Relaxed structures from a DFT study of an N vacancy near the interface of SiO2 on Si3N4

They can include metastable forms and reference structures, such as a clean host or a free molecule. Learned potentials proposed many of the starting structures, and made any amorphous part.

A periodic cell (H11N80O75Si97, charge -1), relaxed in r2SCAN:
263
Lattice="11.3 0 0 0 11.3 0 0.0291 0.0511 25.4063" pbc="T T T"
Si 1.035 7.943 -0.001
O 6.29 10.149 0.154
Si 6.864 8.631 0.254
Si 3.207 9.733 0.327
O 10.499 10.599 0.334
O 9.001 5.911 0.383
N 1.783 6.472 0.361
N 10.707 7.872 0.443
Si 9.621 2.259 0.709
O 4.992 5.924 0.789
N 4.18 8.364 0.816
O 11.079 2.951 0.937
N 1.669 9.27 0.897
Si 1.148 2.02 1.072
Si 6.125 4.804 1.1
N 3.771 11.148 1.104
N 8.299 3.109 1.315
Si 3.474 3.835 1.343
Si 5.503 10.914 1.309
Si 10 6.629 1.444
N 6.267 1.039 1.641
O 2.553 2.543 1.679
N 5.085 3.516 1.734
N 9.257 0.875 1.841
N 6.627 7.967 1.833
Si 10.618 11.135 1.905
N 11.195 5.513 2.024
Si 1.517 6.133 1.987
Si 7.771 1.605 2.107
N 0.676 0.888 2.231
N 2.713 4.965 2.358
N 7.106 5.295 2.445
Si 5.024 8.405 2.38
Si 1.298 9.197 2.605
Si 5.51 2.159 2.747
Si 8.031 3.907 2.831
N 5.19 10.043 2.815
N 9.145 7.128 2.928
N 10.974 9.775 2.865
Si 3.743 11.017 2.909
Si 7.391 6.937 2.979
H 10.253 9.074 3
N 1.468 7.542 3.096
N 7.064 2.564 3.43
H 3.618 6.843 3.42
Si 10.968 4.631 3.488
N 2.37 10.188 3.539
N 4.294 1.264 3.637
N 4.397 7.435 3.658
N 0.87 3.434 3.753
N 9.479 3.867 3.767
Si 0.717 1.7 3.862
Si 2.378 4.236 3.877
H 9.748 1.911 4.12
N 10.478 1.31 4.471
Si 9.648 6.763 4.594
N 6.798 7.383 4.595
N 11.145 6.008 4.668
Si 1.329 6.912 4.75
N 2.413 5.665 4.76
N 1.96 1.138 4.934
N 3.412 3.496 5.023
Si 3.54 1.828 5.148
N 8.432 5.584 5.149
Si 5.209 7.152 5.146
H 7.432 2.458 5.225
Si 1.894 10.716 5.154
H 6.676 0.24 5.309
Si 9.023 4.05 5.495
Si 10.196 0.28 5.749
N 0.308 10.397 5.688
N 9.243 7.814 5.905
N 8.083 2.719 5.973
Si 3.299 4.959 5.989
N 4.87 5.611 6.02
Si 7.771 6.883 5.959
N 8.805 10.672 6.023
N 1.796 7.695 6.242
N 3.126 10.128 6.232
H 10.811 5.057 6.454
N 4.973 8.209 6.521
Si 7 10.878 6.616
N 4.253 1.45 6.672
N 10.159 4.324 6.708
Si 3.297 8.507 6.803
Si 9.107 9.222 6.88
Si 4.493 10.994 6.956
N 10.59 0.782 7.346
N 2.246 5.139 7.383
Si 5.795 5.236 7.445
N 6.966 6.555 7.415
N 7.431 9.268 7.433
Si 0.254 10.604 7.386
Si 7.497 2.455 7.564
N 6.087 3.522 7.668
Si 1.794 6.766 7.762
Si 6.227 8.13 7.798
N 6.855 0.859 7.914
N 10.57 9.335 8.017
N 1.565 0.168 8.109
Si 4.718 2.479 8.075
N 0.568 3.095 8.301
Si 10.242 3.764 8.285
N 3.135 7.66 8.341
Si 0.451 1.431 8.4
N 8.93 2.683 8.534
Si 1.955 4.004 8.629
N 4.204 10.805 8.727
N 4.878 5.511 8.848
N 3.286 3.043 8.852
N 0.527 6.939 8.937
Si 5.711 0.317 9.194
Si 0.144 8.6 9.287
Si 4.285 6.989 9.44
N 5.603 8.123 9.449
Si 2.57 10.948 9.385
Si 9.326 1.375 9.59
N 10.202 4.837 9.627
H 5.235 4.939 9.605
N 5.114 1.799 9.713
N 1.629 9.534 9.834
N 11.016 1.15 9.957
N 1.705 4.812 10.153
Si 0.236 5.721 10.207
N 6.551 10.603 10.246
H 9.453 4.632 10.273
Si 3.576 2.251 10.392
N 2.371 0.984 10.64
Si 8.129 11.183 10.602
Si 5.892 9.13 10.81
N 10.86 8.66 10.9
N 8.383 1.655 11.008
N 3.86 6.476 11.038
H 8.773 6.992 11.09
Si 2.923 5 11.341
Si 0.628 0.836 11.352
Si 1.145 9.194 11.439
N 3.672 3.454 11.693
Si 9.958 7.506 11.786
N 11.167 6.23 11.852
O 7.051 8.733 11.926
N 4.483 9.17 11.891
N 8.732 10.772 12.213
Si 3.763 7.641 12.298
N 0.931 10.654 12.268
N 2.03 8.008 12.387
Si 9.059 1.193 12.477
N 10.78 1.603 12.58
O 2.233 5.397 12.777
O 5.609 4.743 12.923
Si 1.159 6.602 12.931
Si 7.451 9.959 12.963
N 6.09 11.073 13.012
Si 4.529 3.534 13.231
N 9.626 8.147 13.34
Si 4.617 10.245 13.284
H 10.179 8.984 13.505
O 3.263 11.122 13.5
O 5.412 2.249 13.594
O 8.05 1.624 13.708
N 4.65 7.054 13.749
Si 1.7 10.739 13.777
Si 6.508 1.147 13.948
Si 6.004 5.966 13.907
O 7.453 6.76 13.912
Si 0.12 1.887 14.11
O 1.198 3.084 14.177
O 0.856 6.87 14.519
Si 8.409 7.961 14.523
O 0.927 0.568 14.609
O 3.607 3.747 14.605
N 7.578 9.467 14.629
O 1.528 9.427 14.683
N 4.85 9.553 14.882
O 10.276 2.191 15.195
Si 4.522 7.928 15.234
O 6.187 5.16 15.321
Si 2.252 3.294 15.4
O 6.372 0.539 15.467
Si 1.541 8.019 15.455
Si 6.287 10.198 15.611
O 3.061 7.636 15.847
O 9.1 7.79 15.979
O 2.433 1.877 16.235
O 5.642 7.411 16.325
O 1.53 4.364 16.448
Si 6.333 5.977 16.704
Si 10.252 1.998 16.788
O 10.503 5.797 16.818
O 0.821 8.233 16.883
O 8.759 1.554 17.152
Si 9.302 6.796 17.232
O 6.167 9.964 17.23
O 0.091 0.963 17.262
O 7.828 6.095 17.332
Si 1.699 0.898 17.356
Si 0.214 4.671 17.392
O 10.586 3.368 17.546
O 1.975 10.573 17.478
O 5.475 5.145 17.754
Si 1.222 9.252 18.093
O 4.691 2.799 18.372
Si 7.984 1.793 18.538
O 7.285 3.257 18.588
Si 5.844 10.772 18.603
O 4.388 0.166 18.75
O 6.845 0.705 18.704
O 2.268 1.574 18.722
Si 5.808 3.919 18.735
O 9.674 7.504 18.662
O 11.098 9.704 18.733
O 0.595 5.112 18.89
Si 3.833 1.647 19.123
O 2.096 8.404 19.199
Si 9.986 8.844 19.544
O 9.061 1.499 19.702
O 8.567 9.578 19.769
O 6.04 9.84 19.924
O 5.741 4.62 20.184
O 3.835 6.563 20.215
Si 0.736 4.974 20.493
Si 2.504 7.473 20.485
O 3.923 2.11 20.669
O 1.84 3.811 20.712
O 1.311 6.441 20.931
Si 7.374 9.841 20.852
Si 4.838 5.612 21.09
O 10.608 8.744 21.054
Si 8.973 0.993 21.237
O 10.652 4.545 21.284
Si 3.128 3.241 21.509
O 7.668 11.328 21.487
O 10.242 0.063 21.604
O 2.877 8.452 21.733
O 8.958 2.411 22.028
O 3.988 4.54 21.969
O 5.795 6.532 21.986
O 7.272 8.709 22.007
Si 10.838 9.958 22.142
O 1.117 10.261 22.37
Si 10.039 3.554 22.463
O 2.65 2.457 22.812
Si 6.81 7.406 22.887
O 11.28 2.678 22.993
Si 2.182 9.203 22.98
O 8.093 6.492 23.29
O 10.128 9.468 23.503
Si 1.399 2.935 23.69
O 9.329 4.335 23.696
O 1.442 4.618 23.749
O 1.264 8.146 23.807
O 3.662 6.545 24.009
O 3.211 9.831 24.074
N 6.102 7.794 24.395
Si 8.333 5.369 24.455
Si 2.525 5.506 24.594
H 9.515 1.831 24.741
O 1.496 1.876 24.913
O 6.919 4.769 25.028
Si 4.695 7.169 25.137
Si 9.956 9.278 25.101
O 3.34 4.24 25.197
O 8.432 8.896 25.339

A periodic cell (H11N80O75Si97, charge -1), relaxed in r2SCAN:
263
Lattice="11.3 0 0 0 11.3 0 0.0291 0.0511 25.4063" pbc="T T T"
O 6.322 10.138 0.136
Si 6.894 8.619 0.242
N 1.81 6.461 0.344
Si 3.238 9.726 0.313
O 10.532 10.587 0.32
O 9.026 5.908 0.372
N 10.738 7.862 0.435
Si 9.653 2.248 0.692
O 5.021 5.915 0.776
N 4.211 8.356 0.801
O 11.113 2.937 0.914
N 1.7 9.259 0.884
Si 1.184 2.008 1.043
Si 6.156 4.797 1.087
N 3.803 11.142 1.089
N 8.333 3.099 1.302
Si 3.508 3.828 1.322
Si 5.537 10.905 1.29
Si 10.029 6.619 1.435
N 6.299 1.031 1.623
O 2.586 2.535 1.654
N 5.117 3.507 1.718
N 9.292 0.865 1.827
N 6.659 7.954 1.821
Si 10.653 11.126 1.888
N 11.222 5.497 2.008
Si 1.544 6.119 1.97
Si 7.804 1.593 2.095
N 0.719 0.873 2.2
N 2.748 4.96 2.336
N 7.136 5.285 2.432
Si 5.057 8.397 2.366
Si 1.332 9.18 2.588
Si 5.544 2.15 2.731
Si 8.061 3.896 2.817
N 5.225 10.034 2.793
N 9.177 7.109 2.923
N 11.014 9.771 2.855
Si 3.785 11.008 2.895
Si 7.421 6.927 2.972
H 10.291 9.079 3.019
N 1.491 7.527 3.081
N 7.095 2.554 3.413
H 3.659 6.826 3.406
Si 10.997 4.612 3.473
N 2.416 10.165 3.522
N 4.327 1.26 3.626
N 4.428 7.431 3.646
N 0.911 3.425 3.726
Si 0.76 1.696 3.82
N 9.508 3.849 3.758
Si 2.417 4.233 3.854
H 9.79 1.907 4.102
N 10.529 1.305 4.434
Si 9.676 6.727 4.587
N 6.834 7.375 4.587
N 2.443 5.654 4.743
N 11.176 5.978 4.654
Si 1.353 6.894 4.735
N 1.992 1.124 4.9
N 3.453 3.497 4.999
Si 3.56 1.831 5.122
N 8.447 5.561 5.141
Si 5.242 7.157 5.136
Si 1.913 10.702 5.11
H 7.44 2.431 5.215
Si 9.031 4.023 5.487
Si 10.303 0.268 5.709
N 0.36 10.384 5.676
N 9.302 7.765 5.91
N 8.97 10.595 5.943
N 8.086 2.694 5.967
Si 3.322 4.955 5.979
N 4.886 5.619 6.016
Si 7.805 6.873 5.956
N 1.823 7.674 6.226
N 3.052 10.121 6.269
Si 7.221 10.835 6.284
H 10.838 5.013 6.434
N 4.999 8.223 6.499
N 4.171 1.49 6.709
N 10.175 4.293 6.694
H 5.435 10.529 6.725
Si 3.322 8.489 6.792
Si 9.184 9.178 6.876
Si 4.158 11.114 7.117
N 10.64 0.778 7.308
N 2.266 5.129 7.378
Si 5.813 5.246 7.44
N 6.987 6.558 7.408
N 7.508 9.258 7.381
Si 0.303 10.601 7.379
Si 7.482 2.417 7.556
N 6.094 3.53 7.66
Si 1.812 6.758 7.754
Si 6.276 8.157 7.771
N 6.822 0.858 7.909
N 10.633 9.325 8.011
Si 4.741 2.507 8.119
N 1.58 0.176 8.157
N 0.574 3.095 8.311
Si 10.243 3.754 8.278
N 3.15 7.664 8.33
Si 0.443 1.433 8.411
N 8.929 2.67 8.525
Si 1.963 4.003 8.635
N 4.899 5.523 8.848
N 4.149 10.851 8.824
N 3.294 3.054 8.884
N 0.552 6.936 8.941
Si 5.741 0.345 9.186
Si 0.173 8.593 9.3
Si 4.308 7.003 9.428
N 5.62 8.149 9.424
Si 2.532 10.967 9.483
Si 9.306 1.404 9.624
N 10.207 4.833 9.617
H 5.257 4.954 9.607
N 5.119 1.813 9.748
N 1.635 9.529 9.876
N 11 1.158 9.966
H 9.423 4.682 10.237
N 1.709 4.812 10.158
Si 0.24 5.717 10.207
N 6.547 10.613 10.249
Si 3.576 2.263 10.421
Si 8.117 11.198 10.609
N 2.345 1.01 10.695
Si 5.894 9.14 10.803
N 10.854 8.652 10.901
N 8.366 1.681 11.036
N 3.864 6.492 11.027
H 8.767 6.978 11.097
Si 2.931 5.012 11.339
Si 0.6 0.853 11.376
Si 1.125 9.195 11.469
N 3.676 3.47 11.71
Si 9.953 7.498 11.787
N 11.168 6.226 11.853
O 7.048 8.741 11.925
N 4.481 9.177 11.886
N 8.724 10.785 12.22
Si 3.762 7.649 12.294
N 0.9 10.659 12.285
N 2.027 8.013 12.402
Si 9.044 1.204 12.498
N 10.765 1.618 12.596
O 2.243 5.41 12.776
O 5.62 4.747 12.923
Si 1.157 6.602 12.935
Si 7.443 9.967 12.965
N 6.082 11.081 13.019
Si 4.534 3.548 13.242
N 9.627 8.153 13.336
Si 4.61 10.248 13.285
H 10.17 8.999 13.486
O 3.248 11.113 13.503
O 5.405 2.256 13.61
O 8.043 1.626 13.736
N 4.655 7.059 13.743
Si 1.684 10.743 13.789
Si 6.012 5.974 13.903
O 7.46 6.766 13.907
Si 6.499 1.151 13.964
Si 0.121 1.903 14.12
O 1.214 3.087 14.17
O 0.846 6.865 14.522
Si 8.413 7.969 14.52
O 0.919 0.578 14.619
O 3.614 3.768 14.617
N 7.575 9.47 14.629
O 1.503 9.431 14.692
N 4.847 9.554 14.882
O 10.288 2.227 15.21
Si 4.519 7.928 15.229
O 6.196 5.168 15.316
Si 2.259 3.301 15.401
O 6.361 0.537 15.48
Si 1.532 8.017 15.454
Si 6.284 10.195 15.614
O 3.055 7.636 15.833
O 9.105 7.794 15.976
O 2.442 1.881 16.231
O 5.635 7.412 16.324
O 1.525 4.362 16.448
Si 6.334 5.982 16.701
Si 10.262 2.007 16.8
O 10.496 5.791 16.816
O 0.825 8.226 16.889
O 8.77 1.549 17.15
Si 9.303 6.8 17.229
O 6.174 9.954 17.232
O 0.102 0.969 17.262
O 7.826 6.107 17.333
Si 1.709 0.898 17.351
Si 0.214 4.674 17.397
O 1.983 10.573 17.467
O 10.592 3.369 17.576
O 5.478 5.141 17.746
Si 1.234 9.252 18.09
O 4.706 2.791 18.351
Si 7.993 1.787 18.535
O 7.297 3.253 18.577
Si 5.855 10.765 18.604
O 4.398 0.158 18.746
O 6.854 0.701 18.702
O 2.282 1.57 18.717
Si 5.819 3.913 18.722
O 9.682 7.508 18.656
O 11.111 9.709 18.73
O 0.607 5.133 18.886
Si 3.849 1.643 19.111
O 2.113 8.408 19.193
Si 9.999 8.847 19.538
O 9.071 1.495 19.698
O 8.582 9.585 19.762
O 6.053 9.837 19.927
O 5.753 4.612 20.172
O 3.858 6.567 20.203
Si 0.756 4.98 20.487
Si 2.526 7.476 20.477
O 3.949 2.117 20.653
O 1.862 3.815 20.693
Si 7.391 9.841 20.849
O 1.336 6.444 20.931
O 10.623 8.741 21.046
Si 4.858 5.612 21.077
Si 8.989 0.991 21.234
O 10.675 4.547 21.277
Si 3.15 3.245 21.49
O 7.684 11.327 21.487
O 10.259 0.06 21.599
O 2.904 8.456 21.722
O 8.979 2.411 22.021
O 4.004 4.545 21.958
O 5.822 6.529 21.969
O 7.299 8.704 22
Si 10.858 9.954 22.133
O 1.138 10.258 22.359
Si 10.063 3.551 22.453
O 2.674 2.453 22.789
Si 6.838 7.397 22.874
O 11.305 2.671 22.975
Si 2.206 9.203 22.968
O 8.121 6.482 23.275
O 10.152 9.458 23.494
Si 1.425 2.928 23.668
O 9.361 4.33 23.691
O 1.468 4.61 23.733
O 1.291 8.143 23.794
O 3.69 6.54 23.994
O 3.236 9.83 24.062
Si 8.361 5.364 24.445
N 6.132 7.782 24.383
Si 2.554 5.498 24.576
H 9.543 1.819 24.725
O 1.529 1.864 24.885
O 6.948 4.761 25.016
Si 4.723 7.16 25.124
Si 9.985 9.266 25.09
O 3.372 4.232 25.176
O 8.462 8.884 25.331
Si 1.093 7.985 25.391

A periodic cell (H11N80O75Si97, net moment 1 μB), relaxed in r2SCAN:
263
Lattice="11.3 0 0 0 11.3 0 0.0291 0.0511 25.4063" pbc="T T T"
O 6.312 10.143 0.139
Si 6.885 8.624 0.24
N 1.801 6.467 0.341
Si 3.226 9.73 0.305
O 10.522 10.594 0.316
O 9.013 5.907 0.377
N 10.729 7.87 0.433
Si 9.643 2.259 0.687
O 5.009 5.926 0.787
N 4.2 8.364 0.806
O 11.1 2.95 0.928
N 1.687 9.264 0.876
Si 1.171 2.02 1.047
Si 6.143 4.807 1.085
N 3.789 11.146 1.089
N 8.318 3.104 1.299
Si 3.495 3.836 1.322
Si 5.523 10.912 1.286
Si 10.02 6.625 1.424
N 6.284 1.038 1.622
O 2.572 2.545 1.668
N 5.104 3.517 1.724
N 9.28 0.872 1.828
N 6.646 7.965 1.827
Si 10.639 11.131 1.879
N 11.214 5.51 2.009
Si 1.536 6.13 1.963
Si 7.792 1.599 2.083
N 0.699 0.886 2.209
N 2.737 4.971 2.338
N 7.123 5.289 2.439
Si 5.044 8.408 2.365
Si 1.313 9.185 2.574
Si 5.532 2.159 2.724
Si 8.05 3.9 2.811
N 5.213 10.047 2.803
N 9.165 7.116 2.923
N 10.996 9.777 2.854
Si 3.766 11.013 2.884
Si 7.41 6.932 2.963
H 10.276 9.071 2.972
N 1.482 7.538 3.081
N 7.086 2.551 3.418
H 3.644 6.85 3.426
Si 10.989 4.623 3.466
N 2.392 10.176 3.513
N 4.317 1.262 3.628
N 0.898 3.436 3.738
N 4.415 7.454 3.662
Si 0.736 1.706 3.82
N 9.501 3.854 3.751
Si 2.403 4.246 3.851
H 9.76 1.889 4.084
N 10.503 1.314 4.449
Si 9.668 6.736 4.576
N 6.828 7.376 4.593
N 2.434 5.667 4.745
N 11.166 5.992 4.659
Si 1.345 6.908 4.731
N 1.969 1.131 4.906
N 3.443 3.51 4.997
Si 3.538 1.846 5.101
N 8.452 5.558 5.149
Si 5.236 7.174 5.142
Si 1.885 10.706 5.093
H 7.432 2.466 5.197
Si 9.046 4.02 5.475
Si 10.279 0.293 5.733
N 0.326 10.39 5.675
Si 7.794 6.857 5.947
N 9.273 7.784 5.902
N 8.091 2.69 5.955
Si 3.312 4.966 5.976
N 4.877 5.636 6.028
N 8.907 10.64 6.018
N 1.82 7.683 6.231
N 3.052 10.118 6.24
H 10.851 4.995 6.429
N 5.014 8.249 6.52
H 5.515 10.625 6.464
N 4.188 1.5 6.684
N 10.182 4.278 6.69
Si 7.288 10.838 6.663
Si 3.321 8.489 6.798
Si 9.202 9.162 6.894
Si 4.18 11.118 7.034
N 10.642 0.779 7.329
N 2.261 5.13 7.378
Si 5.81 5.245 7.439
N 6.991 6.558 7.411
Si 0.306 10.604 7.378
Si 7.502 2.441 7.545
N 7.521 9.258 7.491
N 6.093 3.515 7.647
Si 1.809 6.758 7.755
Si 6.268 8.13 7.808
N 6.865 0.816 7.878
N 10.633 9.325 8.008
N 1.598 0.173 8.134
Si 4.71 2.525 8.094
N 0.577 3.092 8.312
Si 10.247 3.75 8.279
N 3.157 7.652 8.33
Si 0.465 1.431 8.418
N 8.93 2.659 8.525
Si 1.957 4.012 8.637
N 4.2 10.816 8.734
N 3.288 3.057 8.878
N 4.909 5.512 8.852
N 0.547 6.934 8.936
Si 5.73 0.324 9.193
Si 0.18 8.588 9.302
Si 4.304 6.99 9.441
N 5.621 8.135 9.445
Si 2.56 10.948 9.446
Si 9.328 1.393 9.633
N 10.21 4.826 9.617
H 5.279 4.956 9.616
N 5.127 1.806 9.693
N 1.653 9.523 9.856
N 11.024 1.143 9.967
H 9.418 4.693 10.23
N 1.711 4.813 10.158
Si 0.24 5.715 10.212
N 6.552 10.611 10.246
Si 3.588 2.258 10.412
Si 8.126 11.199 10.629
N 2.388 0.983 10.66
Si 5.904 9.13 10.823
N 10.873 8.659 10.9
N 8.386 1.675 11.039
N 3.871 6.477 11.032
H 8.784 6.996 11.081
Si 2.935 5 11.344
Si 0.619 0.835 11.381
Si 1.153 9.188 11.463
N 3.688 3.455 11.699
N 11.172 6.229 11.85
Si 9.963 7.507 11.79
O 7.07 8.741 11.923
N 4.491 9.171 11.888
N 8.737 10.78 12.224
Si 3.775 7.637 12.303
N 0.938 10.652 12.278
N 2.04 7.999 12.388
Si 9.063 1.2 12.508
N 10.787 1.605 12.594
O 2.242 5.394 12.775
O 5.621 4.742 12.918
Si 1.165 6.595 12.936
Si 7.46 9.958 12.98
N 6.099 11.072 13.014
Si 4.544 3.537 13.246
N 9.63 8.153 13.337
Si 4.626 10.244 13.294
H 10.194 8.979 13.515
O 3.27 11.12 13.498
O 5.421 2.245 13.594
O 8.055 1.62 13.735
N 4.662 7.051 13.743
Si 1.71 10.737 13.793
Si 6.02 5.963 13.905
O 7.466 6.761 13.898
Si 6.511 1.142 13.966
Si 0.136 1.893 14.126
O 1.227 3.076 14.169
O 0.856 6.866 14.517
Si 8.419 7.955 14.527
O 0.929 0.562 14.616
O 3.623 3.753 14.612
N 7.583 9.46 14.637
O 1.539 9.416 14.679
N 4.856 9.545 14.882
O 10.293 2.211 15.202
Si 4.529 7.918 15.234
O 6.206 5.156 15.314
Si 2.268 3.291 15.408
O 6.368 0.527 15.477
Si 1.547 8.01 15.459
Si 6.29 10.187 15.626
O 3.067 7.619 15.838
O 9.115 7.781 15.975
O 2.446 1.871 16.232
O 5.654 7.403 16.315
O 1.537 4.359 16.446
Si 6.346 5.969 16.703
Si 10.263 2 16.798
O 10.512 5.789 16.815
O 0.829 8.229 16.882
O 8.769 1.552 17.145
Si 9.314 6.789 17.234
O 6.167 9.947 17.238
O 0.103 0.961 17.256
O 7.838 6.092 17.33
Si 1.71 0.894 17.358
Si 0.225 4.669 17.398
O 1.986 10.569 17.469
O 10.601 3.364 17.565
O 5.48 5.137 17.744
Si 1.232 9.251 18.092
O 4.699 2.792 18.357
Si 7.991 1.787 18.532
O 7.292 3.251 18.577
Si 5.851 10.764 18.609
O 4.395 0.159 18.749
O 6.856 0.695 18.693
O 2.278 1.571 18.722
Si 5.816 3.91 18.726
O 9.686 7.501 18.658
O 11.107 9.705 18.726
O 0.613 5.123 18.888
Si 3.845 1.643 19.118
O 2.108 8.402 19.191
Si 9.997 8.843 19.538
O 9.069 1.496 19.694
O 8.578 9.577 19.765
O 6.049 9.836 19.931
O 5.75 4.613 20.174
O 3.854 6.564 20.204
Si 0.754 4.977 20.491
Si 2.522 7.472 20.475
O 3.945 2.113 20.66
O 1.855 3.81 20.706
Si 7.388 9.841 20.85
O 1.332 6.442 20.933
O 10.624 8.743 21.046
Si 4.853 5.61 21.079
Si 8.984 0.993 21.23
O 10.669 4.548 21.28
Si 3.148 3.242 21.497
O 7.681 11.327 21.485
O 10.255 0.065 21.599
O 2.899 8.457 21.719
O 8.97 2.412 22.02
O 4.001 4.544 21.964
O 5.813 6.528 21.977
O 7.291 8.709 22.007
Si 10.853 9.959 22.128
O 1.131 10.265 22.362
Si 10.054 3.552 22.451
O 2.671 2.453 22.799
Si 6.83 7.401 22.873
O 11.293 2.672 22.984
Si 2.2 9.205 22.959
O 8.113 6.489 23.282
O 10.142 9.462 23.49
Si 1.415 2.929 23.666
O 9.35 4.328 23.695
O 1.458 4.612 23.736
O 1.284 8.144 23.787
O 3.683 6.546 23.997
O 3.23 9.828 24.059
Si 8.35 5.365 24.441
N 6.125 7.786 24.388
Si 2.546 5.502 24.57
H 9.539 1.824 24.723
O 1.516 1.872 24.894
O 6.936 4.768 25.021
Si 4.714 7.166 25.124
Si 9.975 9.272 25.082
O 3.365 4.239 25.179
O 8.455 8.892 25.347
Si 1.083 7.988 25.38
